Relaxed point defects in NbS3ClSe2W2 (R3m)

Each is one defect in a periodic cell, named by the atoms that it adds and removes. Nearby atoms may have rearranged, and its site needn't be the most stable one. Unless it was free, the lattice is the bulk crystal's, which may come from another functional.

One interstitial W atom (Cl9Nb9S27Se18W19, charge -1, atomic moments summing to 2.6 μB), relaxed in r2SCAN+rVV10:
82
Lattice="-4.8678 -8.4313 0 4.8678 -8.4313 0 1.6226 -4.684 19.0879" pbc="T T T"
Nb -1.653 -8.582 0.071
Nb -3.18 -5.712 0.284
Nb -0.142 -5.725 0.3
S 1.583 -10.365 1.541
S -0.02 -1.935 1.541
S -0.063 -13.163 1.628
S -1.656 -10.451 1.604
S 3.215 -7.563 1.577
S 1.621 -4.739 1.627
S -3.396 -7.787 1.73
S 0.091 -7.819 1.745
S -1.673 -4.383 1.858
W -1.643 -6.553 2.489
Se -0.009 -16.806 4.733
Se -1.621 -13.994 4.728
Se 1.664 -14.013 4.685
Se -3.247 -11.189 4.717
Se 0.005 -11.189 4.718
Se 3.248 -11.166 4.736
Se 1.636 -8.374 4.732
Se -1.62 -8.33 4.713
Se -0.034 -5.579 4.684
W 1.616 -15.854 6.421
W 3.249 -13.054 6.413
W -0.001 -13.048 6.427
W -1.622 -10.241 6.406
W 1.615 -10.238 6.424
W 4.879 -10.239 6.425
W 0.012 -7.421 6.421
W 3.246 -7.426 6.429
W 1.625 -4.616 6.427
S 0.002 -16.802 7.947
S -1.62 -13.982 7.944
S 1.628 -13.987 7.934
S -3.229 -11.181 7.938
S -0.01 -11.181 7.937
S 3.248 -11.181 7.939
S -1.618 -8.369 7.925
S 1.626 -8.371 7.947
S 0.002 -5.556 7.937
Se 1.655 -15.913 11.059
Se 0.033 -13.103 11.059
Se 3.278 -13.104 11.061
Se -1.591 -10.291 11.058
Se 1.655 -10.292 11.057
Se 4.9 -10.293 11.058
Se 0.031 -7.481 11.06
Se 3.278 -7.481 11.059
Se 1.654 -4.672 11.062
W 0.033 -16.858 12.752
W -1.588 -14.046 12.753
W 1.656 -14.046 12.753
W -3.21 -11.235 12.752
W 0.034 -11.235 12.75
W 3.278 -11.235 12.751
W -1.589 -8.426 12.753
W 1.656 -8.426 12.752
W 0.033 -5.615 12.757
S 1.653 -15.915 14.272
S 0.033 -13.101 14.276
S 3.274 -13.102 14.276
S -1.589 -10.294 14.276
S 1.653 -10.294 14.274
S 4.9 -10.296 14.271
S 0.032 -7.487 14.275
S 3.277 -7.484 14.272
S 1.657 -4.671 14.276
Cl 1.561 -17.845 17.327
Cl -0.033 -15.019 17.335
Cl 3.208 -15.044 17.333
Cl 4.836 -12.22 17.332
Cl 3.253 -9.415 17.316
Cl 1.597 -6.615 17.339
Cl -1.637 -12.177 17.494
Cl 1.568 -12.17 17.504
Cl -0.03 -9.48 17.533
Nb 1.575 -16.013 19.061
Nb 4.836 -15.962 19.062
Nb 3.259 -13.188 19.058
Nb 6.42 -13.186 19.06
Nb 4.838 -10.386 19.084
Nb 3.231 -7.59 19.06

One interstitial W atom (Cl9Nb9S27Se18W19, charge -3, atomic moments summing to 0.9 μB), loosely relaxed in r2SCAN+rVV10:
82
Lattice="-4.8678 -8.4313 0 4.8678 -8.4313 0 1.6226 -4.684 19.0879" pbc="T T T"
Nb -1.584 -8.407 0.182
Nb -3.15 -5.653 0.213
Nb -0.015 -5.648 0.172
S 1.64 -10.315 1.515
S 3.273 -7.515 1.531
S 0.035 -1.886 1.514
S -0.004 -13.104 1.594
S -1.594 -10.352 1.603
S 1.687 -4.679 1.592
S 0.244 -7.638 1.744
S -3.44 -7.643 1.768
S -1.583 -4.395 1.782
W -1.59 -6.54 2.47
Se 1.671 -14.104 4.625
Se -1.637 -8.392 4.647
Se -0.075 -5.668 4.643
Se -0.028 -16.876 4.713
Se -1.634 -14.055 4.696
Se -0.016 -11.257 4.689
Se -3.262 -11.248 4.691
Se 3.226 -11.237 4.706
Se 1.614 -8.449 4.706
W 1.624 -15.938 6.395
W -0.004 -13.126 6.398
W 3.216 -13.134 6.384
W -1.638 -10.298 6.393
W 1.589 -10.311 6.403
W 4.86 -10.313 6.402
W -0.029 -7.519 6.395
W 3.218 -7.48 6.399
W 1.6 -4.688 6.388
S -0.021 -16.868 7.913
S 1.61 -14.068 7.913
S -1.641 -14.034 7.908
S -3.252 -11.257 7.909
S -0.032 -11.262 7.914
S 3.225 -11.254 7.915
S -1.64 -8.446 7.929
S 1.603 -8.442 7.921
S -0.022 -5.635 7.899
Se 1.612 -15.908 11.018
Se -0.008 -13.098 11.02
Se 3.229 -13.091 11.012
Se -1.634 -10.284 11.018
Se 1.606 -10.283 11.011
Se 4.854 -10.287 11.021
Se -0.017 -7.473 11.014
Se 3.231 -7.477 11.023
Se 1.605 -4.667 11.028
W -0.011 -16.85 12.719
W -1.629 -14.041 12.719
W 1.621 -14.033 12.718
W -3.256 -11.227 12.718
W -0.006 -11.226 12.714
W 3.225 -11.225 12.718
W -1.628 -8.413 12.718
W 1.604 -8.417 12.719
W -0.027 -5.604 12.724
S 1.612 -15.906 14.238
S -0.009 -13.092 14.242
S -1.631 -10.287 14.241
S 1.606 -10.284 14.247
S 4.855 -10.29 14.236
S -0.012 -7.475 14.248
S 3.233 -7.479 14.236
S 1.612 -4.666 14.239
S 3.227 -13.086 14.253
Cl 1.607 -17.78 17.276
Cl 0.017 -14.962 17.276
Cl 3.264 -14.99 17.302
Cl 4.895 -12.183 17.306
Cl 3.282 -9.365 17.29
Cl 1.649 -6.557 17.309
Cl -1.555 -12.134 17.476
Cl 1.606 -12.145 17.451
Cl 0.016 -9.417 17.462
Nb 0.033 -18.753 19.048
Nb -1.562 -15.951 19.035
Nb 1.616 -15.945 19.033
Nb 3.29 -13.133 19.04
Nb 0.023 -7.504 19.05
Nb 1.635 -4.703 19.045

One interstitial Se atom (Cl9Nb9S27Se19W18, charge +2), relaxed in r2SCAN+rVV10:
82
Lattice="-4.8678 -8.4313 0 4.8678 -8.4313 0 1.6226 -4.684 19.0879" pbc="T T T"
S -3.185 -7.108 1.326
S 0 -7.104 1.333
S -1.592 -4.31 1.283
S 0.046 -12.802 1.393
S -1.59 -9.967 1.391
S 1.66 -10.008 1.397
S 3.277 -7.188 1.423
S 1.643 -4.37 1.394
S 0.026 -1.578 1.395
Se -1.611 -6.689 3.021
Se -0.016 -17.168 4.885
Se -1.642 -14.35 4.878
Se 1.599 -14.395 4.93
Se 3.223 -11.554 4.873
Se -3.259 -11.548 4.9
Se -0.03 -11.549 4.899
Se 1.592 -8.736 4.884
Se -0.013 -5.96 4.944
Se -1.645 -8.843 4.994
W 1.602 -16.253 6.615
W -0.037 -13.41 6.591
W 3.22 -13.409 6.588
W -1.646 -10.657 6.645
W 1.605 -10.607 6.574
W 4.837 -10.607 6.575
W -0.026 -7.824 6.618
W 3.221 -7.786 6.569
W 1.62 -4.977 6.594
S -0.042 -17.17 8.101
S 1.599 -14.355 8.107
S -1.642 -14.349 8.111
S -3.297 -11.561 8.13
S 0.008 -11.562 8.128
S 3.222 -11.54 8.097
S -1.646 -8.756 8.148
S 1.618 -8.74 8.102
S -0.019 -5.922 8.106
Se 1.613 -15.93 11.113
Se -0.009 -13.12 11.116
Se 3.235 -13.117 11.11
Se -1.63 -10.311 11.114
Se 1.614 -10.308 11.112
Se 4.86 -10.307 11.113
Se -0.008 -7.498 11.109
Se 3.238 -7.498 11.114
Se 1.617 -4.688 11.112
W -0.007 -16.867 12.803
W -1.63 -14.057 12.803
W 1.617 -14.056 12.801
W -3.252 -11.247 12.801
W -0.006 -11.246 12.802
W 3.238 -11.245 12.8
W -1.629 -8.435 12.798
W 1.615 -8.434 12.799
W -0.007 -5.623 12.795
S 1.616 -15.916 14.314
S -0.008 -13.106 14.316
S 3.239 -13.105 14.312
S -1.631 -10.294 14.313
S 1.615 -10.293 14.313
S 4.859 -10.298 14.316
S -0.009 -7.479 14.308
S 3.235 -7.485 14.315
S 1.611 -4.674 14.313
Cl 0.032 -9.032 17.143
Cl 1.621 -17.483 17.197
Cl 0.031 -14.695 17.195
Cl 3.253 -14.665 17.198
Cl -1.614 -11.875 17.184
Cl 1.676 -11.872 17.184
Cl 4.898 -11.879 17.233
Cl 3.309 -9.052 17.199
Cl 1.676 -6.236 17.198
Nb 3.277 -18.391 18.827
Nb 0.035 -12.813 18.834
Nb 1.655 -9.96 18.83
Nb 1.643 -21.258 18.922
Nb 0.033 -18.43 18.919
Nb -1.577 -15.62 18.899
Nb 1.644 -15.62 18.899
Nb 4.901 -15.588 18.857
Nb 3.289 -12.825 18.923

One interstitial Se atom (Cl9Nb9S27Se19W18, charge -2), loosely relaxed in r2SCAN+rVV10:
82
Lattice="-4.8678 -8.4313 0 4.8678 -8.4313 0 1.6226 -4.684 19.0879" pbc="T T T"
Nb -1.61 -8.844 0.347
Nb -3.234 -6.032 0.344
Nb 0.005 -6.033 0.348
Nb -1.615 -3.245 0.345
Nb 0.002 -11.667 0.35
Nb 1.611 -8.884 0.421
Nb 3.255 -6.063 0.381
Nb 1.64 -3.232 0.36
Nb 0.038 -0.454 0.433
S 0.024 -13.528 1.932
S 1.629 -10.775 1.947
S -1.61 -10.715 1.918
S -3.203 -7.877 1.943
S -0.019 -7.881 1.942
S -1.617 -5.099 1.919
S 1.614 -5.1 1.937
S 3.253 -7.926 1.995
S 0.006 -2.346 1.953
Se 0.007 -16.802 4.76
Se -1.62 -13.992 4.754
Se 1.628 -13.992 4.757
Se -3.24 -11.18 4.757
Se 0.002 -11.18 4.756
Se 3.249 -11.179 4.759
Se -1.619 -8.373 4.762
Se 1.623 -8.371 4.76
Se 0.002 -5.562 4.758
W 1.626 -15.856 6.445
W 0.003 -13.046 6.439
W 3.247 -13.047 6.442
W -1.621 -10.238 6.445
W 1.623 -10.237 6.442
W 4.871 -10.236 6.444
W 0.001 -7.427 6.445
W 3.246 -7.425 6.44
W 1.623 -4.616 6.44
S -1.62 -13.98 7.95
S 0.001 -16.791 7.953
S 1.624 -13.979 7.952
S -3.242 -11.174 7.953
S 0.003 -11.173 7.953
S 3.246 -11.172 7.953
S -1.619 -8.364 7.956
S 1.625 -8.363 7.953
S 0.002 -5.552 7.955
Se 4.86 -10.045 10.75
Se 1.655 -15.656 10.766
Se 3.243 -12.861 10.802
Se -0.015 -12.846 10.807
Se -1.617 -10.048 10.822
Se 1.6 -10.045 10.819
Se -0.008 -7.248 10.833
Se 3.194 -7.219 10.773
Se 1.602 -4.425 10.809
W -0.006 -16.562 12.385
W -1.631 -13.798 12.478
W 1.605 -13.804 12.467
W -3.264 -10.97 12.476
W -0.005 -10.992 12.52
W 3.246 -10.972 12.468
W -1.638 -8.181 12.509
W 1.62 -8.183 12.511
W -0.011 -5.369 12.505
S 4.86 -9.93 13.891
S 1.587 -15.664 13.997
S -0.01 -12.874 14.019
S 3.199 -12.863 13.974
S -1.65 -10.052 14.033
S 1.637 -10.054 14.033
S -0.011 -7.237 14.037
S 3.261 -7.232 13.998
S 1.629 -4.42 13.992
Cl 4.751 -11.375 15.78
Cl 0.005 -15.396 17.714
Cl 3.234 -15.418 17.726
Cl -1.616 -12.6 17.737
Cl 1.637 -12.598 17.734
Cl 0.006 -9.78 17.699
Cl 1.65 -6.986 17.736
Cl 1.62 -18.203 17.754
Cl 3.253 -9.759 17.778
Se 4.89 -12.721 17.872

One interstitial Se atom (Cl9Nb9S27Se19W18, charge -1, atomic moments summing to 0.9 μB), loosely relaxed in r2SCAN+rVV10:
82
Lattice="-4.8678 -8.4313 0 4.8678 -8.4313 0 1.6226 -4.684 19.0879" pbc="T T T"
Nb 0.002 -11.623 0.284
Nb -1.616 -8.809 0.26
Nb 1.584 -8.841 0.317
Nb -3.234 -5.996 0.269
Nb -0.002 -5.997 0.271
Nb 3.251 -6.019 0.308
Nb -1.618 -3.207 0.258
Nb 1.634 -3.191 0.289
Nb 0.053 -0.411 0.32
S -1.616 -10.67 1.848
S -1.619 -5.057 1.841
S 0.021 -13.492 1.863
S 1.634 -10.722 1.862
S 3.25 -7.899 1.891
S -3.21 -7.846 1.859
S -0.023 -7.848 1.86
S 1.61 -5.063 1.865
S -0.003 -2.292 1.864
Se 0.005 -16.803 4.759
Se -1.62 -13.992 4.756
Se 1.628 -13.993 4.758
Se -3.243 -11.181 4.758
Se 0.002 -11.181 4.756
Se 3.249 -11.181 4.76
Se -1.62 -8.373 4.76
Se 1.623 -8.372 4.757
Se 0.001 -5.562 4.759
W 1.625 -15.857 6.449
W 0.001 -13.047 6.444
W 3.247 -13.047 6.449
W -1.621 -10.238 6.448
W 1.623 -10.237 6.447
W 4.87 -10.236 6.449
W 0.001 -7.428 6.448
W 3.246 -7.426 6.445
W 1.623 -4.616 6.446
S 0.001 -16.792 7.96
S -1.62 -13.983 7.958
S 1.623 -13.982 7.96
S -3.242 -11.175 7.961
S 0.002 -11.175 7.96
S 3.246 -11.174 7.961
S -1.62 -8.365 7.962
S 1.624 -8.364 7.96
S 0.003 -5.555 7.962
Se 1.649 -15.696 10.849
Se 4.859 -10.08 10.836
Se -0.011 -12.882 10.883
Se 3.241 -12.909 10.87
Se -1.612 -10.081 10.889
Se 1.595 -10.082 10.888
Se -0.009 -7.289 10.908
Se 3.2 -7.262 10.851
Se 1.607 -4.476 10.872
W -0.009 -16.589 12.486
W -3.24 -11.03 12.537
W 3.225 -11.031 12.536
W -1.627 -13.842 12.555
W 1.608 -13.843 12.553
W -0.007 -11.025 12.595
W -1.637 -8.224 12.589
W 1.622 -8.224 12.589
W -0.008 -5.412 12.578
S 4.86 -9.996 13.909
S 1.595 -15.7 14.084
S -0.01 -12.908 14.098
S 3.202 -12.909 14.056
S -1.651 -10.095 14.112
S 1.634 -10.095 14.112
S -0.009 -7.276 14.114
S 3.253 -7.268 14.085
S 1.642 -4.474 14.061
Cl 4.841 -11.275 15.863
Cl 0.003 -15.367 17.638
Cl 3.222 -15.389 17.645
Cl -1.608 -12.554 17.641
Cl 1.618 -12.553 17.639
Cl 0.003 -9.746 17.621
Cl 1.637 -18.143 17.712
Cl 3.234 -9.706 17.722
Cl 1.653 -6.96 17.65
Se 4.875 -12.688 17.756

One interstitial S atom (Cl9Nb9S28Se18W18, charge +2), loosely relaxed in r2SCAN+rVV10:
82
Lattice="-4.8678 -8.4313 0 4.8678 -8.4313 0 1.6226 -4.684 19.0879" pbc="T T T"
Nb 0 -11.262 0.04
Nb -1.62 -8.452 0.03
Nb 1.622 -8.452 0.028
Nb -3.244 -5.641 0.031
Nb 0.002 -5.641 0.031
Nb 3.247 -5.64 0.038
Nb -1.621 -2.833 0.029
Nb 1.626 -2.831 0.041
Nb 0.004 -0.02 0.028
S 0.009 -13.134 1.621
S -1.621 -10.308 1.621
S 1.625 -10.32 1.611
S -3.242 -7.509 1.613
S -0.001 -7.509 1.612
S 3.246 -7.513 1.606
S -1.622 -4.7 1.615
S 1.615 -4.704 1.622
S -0.001 -1.889 1.611
Se -0.071 -16.894 4.545
Se 3.243 -11.162 4.536
Se 1.696 -8.465 4.548
Se -1.624 -14.052 4.615
Se 1.521 -14.014 4.625
Se -3.259 -11.234 4.644
Se 0.01 -11.235 4.639
Se -1.617 -8.525 4.628
Se 0.098 -5.59 4.626
W 1.36 -16.074 6.348
W -0.054 -13.085 6.343
W 3.244 -12.783 6.349
W -1.623 -10.344 6.347
W 1.673 -10.274 6.338
W 4.81 -10.27 6.337
W 0.262 -7.643 6.349
W 3.246 -7.521 6.335
S -1.624 -6.531 6.288
W 1.671 -4.657 6.344
S -1.623 -14.057 7.876
S 1.521 -14.006 7.883
S -3.263 -11.232 7.855
S 0.014 -11.233 7.859
S -1.621 -8.533 7.89
S 0.102 -5.579 7.886
S -0.097 -16.905 7.961
S 3.244 -11.133 7.975
S 1.724 -8.477 7.96
Se 1.619 -15.91 11.098
Se -0.004 -13.1 11.097
Se 3.241 -13.101 11.097
Se -1.627 -10.289 11.096
Se 1.618 -10.29 11.102
Se 4.864 -10.29 11.102
Se -0.004 -7.479 11.098
Se 3.241 -7.478 11.104
Se 1.618 -4.669 11.097
W -0.002 -16.854 12.792
W -1.625 -14.043 12.791
W 1.619 -14.044 12.789
W -3.247 -11.234 12.79
W -0.004 -11.234 12.79
W 3.243 -11.235 12.791
W -1.625 -8.424 12.789
W 1.619 -8.423 12.792
W -0.002 -5.613 12.789
S 1.619 -15.911 14.311
S -0.004 -13.1 14.311
S 3.241 -13.102 14.311
S -1.627 -10.29 14.311
S 1.618 -10.291 14.312
S 4.864 -10.291 14.312
S -0.005 -7.479 14.311
S 3.241 -7.479 14.312
S 1.618 -4.669 14.311
Cl 1.619 -17.806 17.423
Cl -0.001 -15.001 17.422
Cl 3.241 -15.001 17.417
Cl -1.623 -12.187 17.415
Cl 1.622 -12.187 17.414
Cl 4.868 -12.184 17.418
Cl -0.001 -9.378 17.415
Cl 3.247 -9.375 17.423
Cl 1.625 -6.569 17.418

One interstitial S atom (Cl9Nb9S28Se18W18, charge -2), loosely relaxed in r2SCAN+rVV10:
82
Lattice="-4.8678 -8.4313 0 4.8678 -8.4313 0 1.6226 -4.684 19.0879" pbc="T T T"
Nb -0.014 -11.562 0.294
Nb -1.631 -8.742 0.283
Nb -3.251 -5.931 0.294
Nb -0.008 -5.933 0.294
Nb -1.63 -3.146 0.291
Nb 1.621 -3.133 0.292
Nb 1.612 -8.769 0.396
Nb 3.238 -5.968 0.361
Nb -0.006 -0.336 0.394
S 0.015 -13.416 1.889
S 1.614 -10.679 1.898
S -1.632 -10.613 1.853
S -3.219 -7.781 1.892
S -0.043 -7.781 1.894
S -1.631 -4.998 1.866
S 1.591 -4.986 1.889
S -0.007 -2.246 1.896
S 3.236 -7.816 2.005
Se -1.625 -14.029 4.745
Se 1.622 -14.031 4.747
Se -3.246 -11.219 4.747
Se -0.004 -11.218 4.745
Se 3.243 -11.218 4.748
Se -0.004 -5.601 4.748
Se 0.002 -16.84 4.752
Se -1.625 -8.41 4.751
Se 1.615 -8.409 4.751
W 1.621 -15.895 6.442
W -0.003 -13.084 6.435
W 3.242 -13.085 6.437
W -1.626 -10.276 6.44
W 1.617 -10.275 6.437
W 4.865 -10.275 6.44
W -0.005 -7.465 6.441
W 3.241 -7.464 6.436
W 1.618 -4.653 6.436
S -1.624 -14.02 7.946
S 1.62 -14.018 7.949
S -3.247 -11.213 7.95
S -0.002 -11.212 7.949
S 3.241 -11.212 7.949
S 1.62 -8.402 7.95
S -0.003 -16.831 7.951
S -1.624 -8.403 7.953
S -0.002 -5.591 7.951
Se 1.667 -15.716 10.814
Se 0.007 -12.897 10.841
Se 3.26 -12.914 10.843
Se 4.875 -10.101 10.803
Se 3.214 -7.285 10.813
Se 1.621 -4.483 10.842
Se -1.602 -10.102 10.864
Se 1.618 -10.103 10.866
Se 0.006 -7.307 10.873
W 0.008 -16.625 12.444
W -1.607 -13.858 12.507
W 1.624 -13.858 12.509
W -3.243 -11.033 12.517
W 3.262 -11.034 12.52
W 0.008 -5.429 12.541
W 0.009 -11.048 12.561
W -1.62 -8.24 12.553
W 1.636 -8.24 12.553
S 4.878 -10 13.949
S 1.606 -15.719 14.041
S 3.22 -12.927 14.018
S 3.274 -7.286 14.039
S 1.663 -4.494 14.014
S 0.006 -12.931 14.056
S -1.635 -10.111 14.076
S 1.65 -10.11 14.077
S 0.006 -7.291 14.079
Cl 4.889 -11.56 15.844
Cl -0.009 -9.683 17.645
Cl 1.599 -18.106 17.709
Cl -0.01 -15.295 17.652
Cl 3.23 -15.298 17.672
Cl -1.661 -12.496 17.681
Cl 1.639 -12.497 17.681
Cl 3.251 -9.68 17.706
Cl 1.618 -6.866 17.673
S 4.858 -12.587 18.028

One interstitial S atom (Cl9Nb9S28Se18W18, charge +1, atomic moments summing to 0.7 μB), loosely relaxed in r2SCAN+rVV10:
82
Lattice="-4.8678 -8.4313 0 4.8678 -8.4313 0 1.6226 -4.684 19.0879" pbc="T T T"
S 0.001 -13.137 1.579
S -1.622 -10.326 1.58
S 1.622 -10.327 1.572
S -3.243 -7.516 1.577
S -0.001 -7.516 1.577
S 3.246 -7.516 1.57
S -1.622 -4.707 1.577
S 1.622 -4.705 1.579
S 0.001 -1.896 1.572
Se -0.046 -16.871 4.582
Se -1.621 -14.059 4.617
Se -3.267 -11.228 4.638
Se 0.021 -11.23 4.634
Se 3.243 -11.191 4.57
Se 1.67 -8.443 4.584
Se 1.591 -14.041 4.726
Se -1.619 -8.461 4.723
Se 0.035 -5.611 4.725
W -0.063 -13.077 6.339
W -1.622 -10.357 6.34
W 1.684 -4.648 6.339
W 1.372 -16.066 6.412
W 3.246 -12.801 6.405
W 1.673 -10.271 6.355
W 4.811 -10.267 6.355
W 0.248 -7.633 6.413
W 3.246 -7.519 6.353
S -1.625 -6.534 6.799
S -1.621 -14.051 7.873
S -3.257 -11.232 7.852
S 0.012 -11.233 7.856
S -0.113 -16.916 7.984
S 1.407 -13.932 7.969
S 3.244 -11.113 7.991
S -1.619 -8.663 7.966
S 1.738 -8.487 7.983
S 0.217 -5.504 7.969
Se 1.618 -15.907 11.083
Se -0.009 -13.094 11.09
Se 3.241 -13.097 11.083
Se -1.627 -10.291 11.089
Se 1.616 -10.288 11.089
Se 4.866 -10.288 11.089
Se -0.004 -7.476 11.083
Se 3.241 -7.472 11.091
Se 1.623 -4.663 11.09
W -0.002 -16.85 12.778
W -1.625 -14.039 12.783
W 1.62 -14.04 12.776
W -3.248 -11.23 12.783
W -0.003 -11.23 12.783
W 3.243 -11.23 12.777
W -1.625 -8.42 12.775
W 1.62 -8.419 12.778
W -0.002 -5.609 12.776
S 1.619 -15.907 14.296
S -0.002 -13.098 14.301
S 3.241 -13.098 14.296
S -1.627 -10.285 14.301
S 1.62 -10.286 14.299
S 4.862 -10.286 14.299
S -0.005 -7.476 14.296
S 3.241 -7.478 14.3
S 1.616 -4.667 14.301
Cl 1.621 -17.814 17.376
Cl -0.002 -15.004 17.376
Cl 3.243 -15.005 17.375
Cl -1.624 -12.193 17.376
Cl 1.62 -12.193 17.376
Cl 4.866 -12.192 17.374
Cl -0.002 -9.384 17.376
Cl 3.244 -9.383 17.376
Cl 1.622 -6.573 17.375
Nb 1.622 -15.953 19.081
Nb 0.001 -13.142 19.081
Nb 3.245 -13.141 19.078
Nb -1.622 -10.331 19.082
Nb 1.625 -10.331 19.081
Nb 4.869 -10.329 19.081
Nb 0.001 -7.522 19.078
Nb 3.248 -7.521 19.081
Nb 1.625 -4.71 19.078

One interstitial S atom (Cl9Nb9S28Se18W18, charge -1, atomic moments summing to 0.8 μB), loosely relaxed in r2SCAN+rVV10:
82
Lattice="-4.8678 -8.4313 0 4.8678 -8.4313 0 1.6226 -4.684 19.0879" pbc="T T T"
Nb -0.004 -11.471 0.24
Nb -1.625 -8.656 0.222
Nb -3.245 -5.846 0.233
Nb -0.006 -5.848 0.235
Nb -1.626 -3.06 0.223
Nb 1.622 -3.041 0.24
Nb 1.592 -8.683 0.31
Nb 3.243 -5.868 0.304
Nb 0.025 -0.253 0.311
S 0.022 -13.33 1.832
S 1.624 -10.582 1.831
S -1.627 -10.523 1.803
S -3.214 -7.695 1.83
S -0.038 -7.695 1.831
S -1.627 -4.912 1.806
S 1.594 -4.9 1.833
S -0.01 -2.152 1.83
S 3.242 -7.739 1.921
Se -1.624 -14.041 4.749
Se -0.002 -11.23 4.749
Se 0.003 -16.853 4.754
Se 1.624 -14.042 4.752
Se -3.246 -11.231 4.752
Se 3.245 -11.231 4.753
Se -1.624 -8.422 4.753
Se 1.618 -8.422 4.753
Se -0.002 -5.611 4.753
W 1.622 -15.907 6.444
W -0.002 -13.096 6.44
W 3.243 -13.097 6.443
W -1.625 -10.287 6.443
W 1.619 -10.287 6.442
W 4.866 -10.287 6.444
W -0.004 -7.477 6.444
W 3.243 -7.476 6.439
W 1.62 -4.666 6.441
S -0.002 -16.844 7.956
S -1.623 -14.035 7.954
S 1.62 -14.033 7.956
S -3.245 -11.226 7.957
S -0.001 -11.226 7.956
S 3.243 -11.225 7.957
S -1.623 -8.416 7.958
S 1.621 -8.415 7.956
S 0 -5.605 7.957
Se 1.652 -15.796 10.874
Se 0.001 -12.974 10.898
Se 3.249 -13.002 10.888
Se -1.603 -10.175 10.908
Se 1.608 -10.175 10.909
Se 4.87 -10.177 10.864
Se 0.002 -7.381 10.924
Se 3.218 -7.363 10.874
Se 1.621 -4.57 10.888
W 0.002 -16.695 12.52
W -1.612 -13.937 12.57
W 1.616 -13.938 12.569
W -3.228 -11.128 12.559
W 0.004 -11.118 12.612
W 3.236 -11.128 12.559
W -1.625 -8.317 12.607
W 1.632 -8.317 12.608
W 0.002 -5.507 12.592
S 4.871 -10.112 13.955
S 1.608 -15.794 14.106
S 0.001 -13.001 14.116
S 3.21 -13.009 14.072
S -1.638 -10.188 14.132
S 1.643 -10.189 14.132
S 0.001 -7.368 14.133
S 3.262 -7.362 14.107
S 1.659 -4.576 14.074
Cl 4.864 -11.461 15.954
Cl -0.005 -15.21 17.597
Cl 3.232 -15.212 17.611
Cl -1.644 -12.407 17.614
Cl 1.634 -12.407 17.613
Cl -0.005 -9.6 17.585
Cl 1.625 -6.782 17.614
Cl 1.614 -18.003 17.664
Cl 3.245 -9.573 17.667
S 4.866 -12.495 17.949

One interstitial Cl atom (Cl10Nb9S27Se18W18, charge +1), loosely relaxed in r2SCAN+rVV10:
82
Lattice="-4.8678 -8.4313 0 4.8678 -8.4313 0 1.6226 -4.684 19.0879" pbc="T T T"
S -1.635 -4.738 1.05
S -0.009 -13.174 1.332
S -1.635 -10.363 1.339
S 1.619 -10.36 1.329
S -3.245 -7.538 1.324
S 0.001 -7.531 1.283
S 3.231 -7.545 1.345
S 1.6 -4.761 1.287
S -0.016 -1.943 1.325
Cl -1.021 -5.049 2.966
Se 0.037 -16.84 4.943
Se -3.214 -11.225 4.945
Se 0.04 -11.226 4.947
Se -1.585 -8.405 4.944
Se 1.652 -8.415 4.949
Se -1.585 -14.023 4.951
Se 1.634 -14.025 4.991
Se 3.27 -11.208 4.984
Se 0.075 -5.617 5.121
W 1.657 -15.9 6.648
W -1.594 -10.275 6.629
W 4.904 -10.272 6.646
W 3.273 -7.463 6.636
W 0.022 -13.09 6.658
W 3.256 -13.073 6.693
W 1.654 -10.269 6.652
W 0.031 -7.509 6.682
W 1.697 -4.633 6.685
S 0.03 -16.835 8.155
S -1.575 -14.04 8.182
S 1.641 -14.038 8.185
S -3.205 -11.195 8.173
S 0.028 -11.212 8.159
S 3.279 -11.197 8.181
S -1.602 -8.427 8.172
S 1.672 -8.415 8.177
S 0.043 -5.602 8.191
Se 1.631 -15.91 11.11
Se 0.01 -13.098 11.109
Se 3.253 -13.099 11.105
Se -1.612 -10.288 11.109
Se 1.63 -10.289 11.109
Se 4.877 -10.286 11.107
Se 0.008 -7.481 11.107
Se 3.255 -7.479 11.11
Se 1.633 -4.667 11.104
W 0.01 -16.853 12.798
W -1.613 -14.042 12.795
W 1.634 -14.042 12.796
W -3.235 -11.232 12.793
W 0.01 -11.232 12.798
W 3.256 -11.232 12.793
W -1.612 -8.422 12.798
W 1.633 -8.422 12.797
W 0.011 -5.61 12.792
S 1.631 -15.91 14.309
S 0.007 -13.102 14.307
S 3.258 -13.099 14.305
S -1.618 -10.292 14.307
S 1.634 -10.291 14.306
S 4.877 -10.293 14.305
S 0.009 -7.475 14.306
S 3.253 -7.477 14.308
S 1.629 -4.668 14.305
Cl 1.589 -17.836 17.124
Cl -0.008 -15.045 17.144
Cl 3.212 -15.028 17.124
Cl -1.635 -12.26 17.124
Cl 1.619 -12.275 17.097
Cl -0.023 -9.409 17.059
Cl 3.275 -9.401 17.099
Cl 1.636 -6.589 17.126
Cl 4.867 -12.234 17.151
Nb 1.652 -10.387 18.711
Nb 1.613 -15.985 18.84
Nb -0.003 -13.183 18.825
Nb 3.235 -13.184 18.831
Nb -1.675 -10.389 18.775
Nb 4.863 -10.362 18.831
Nb 3.241 -7.557 18.827
Nb -0.007 -7.508 18.772
Nb 1.627 -4.751 18.855
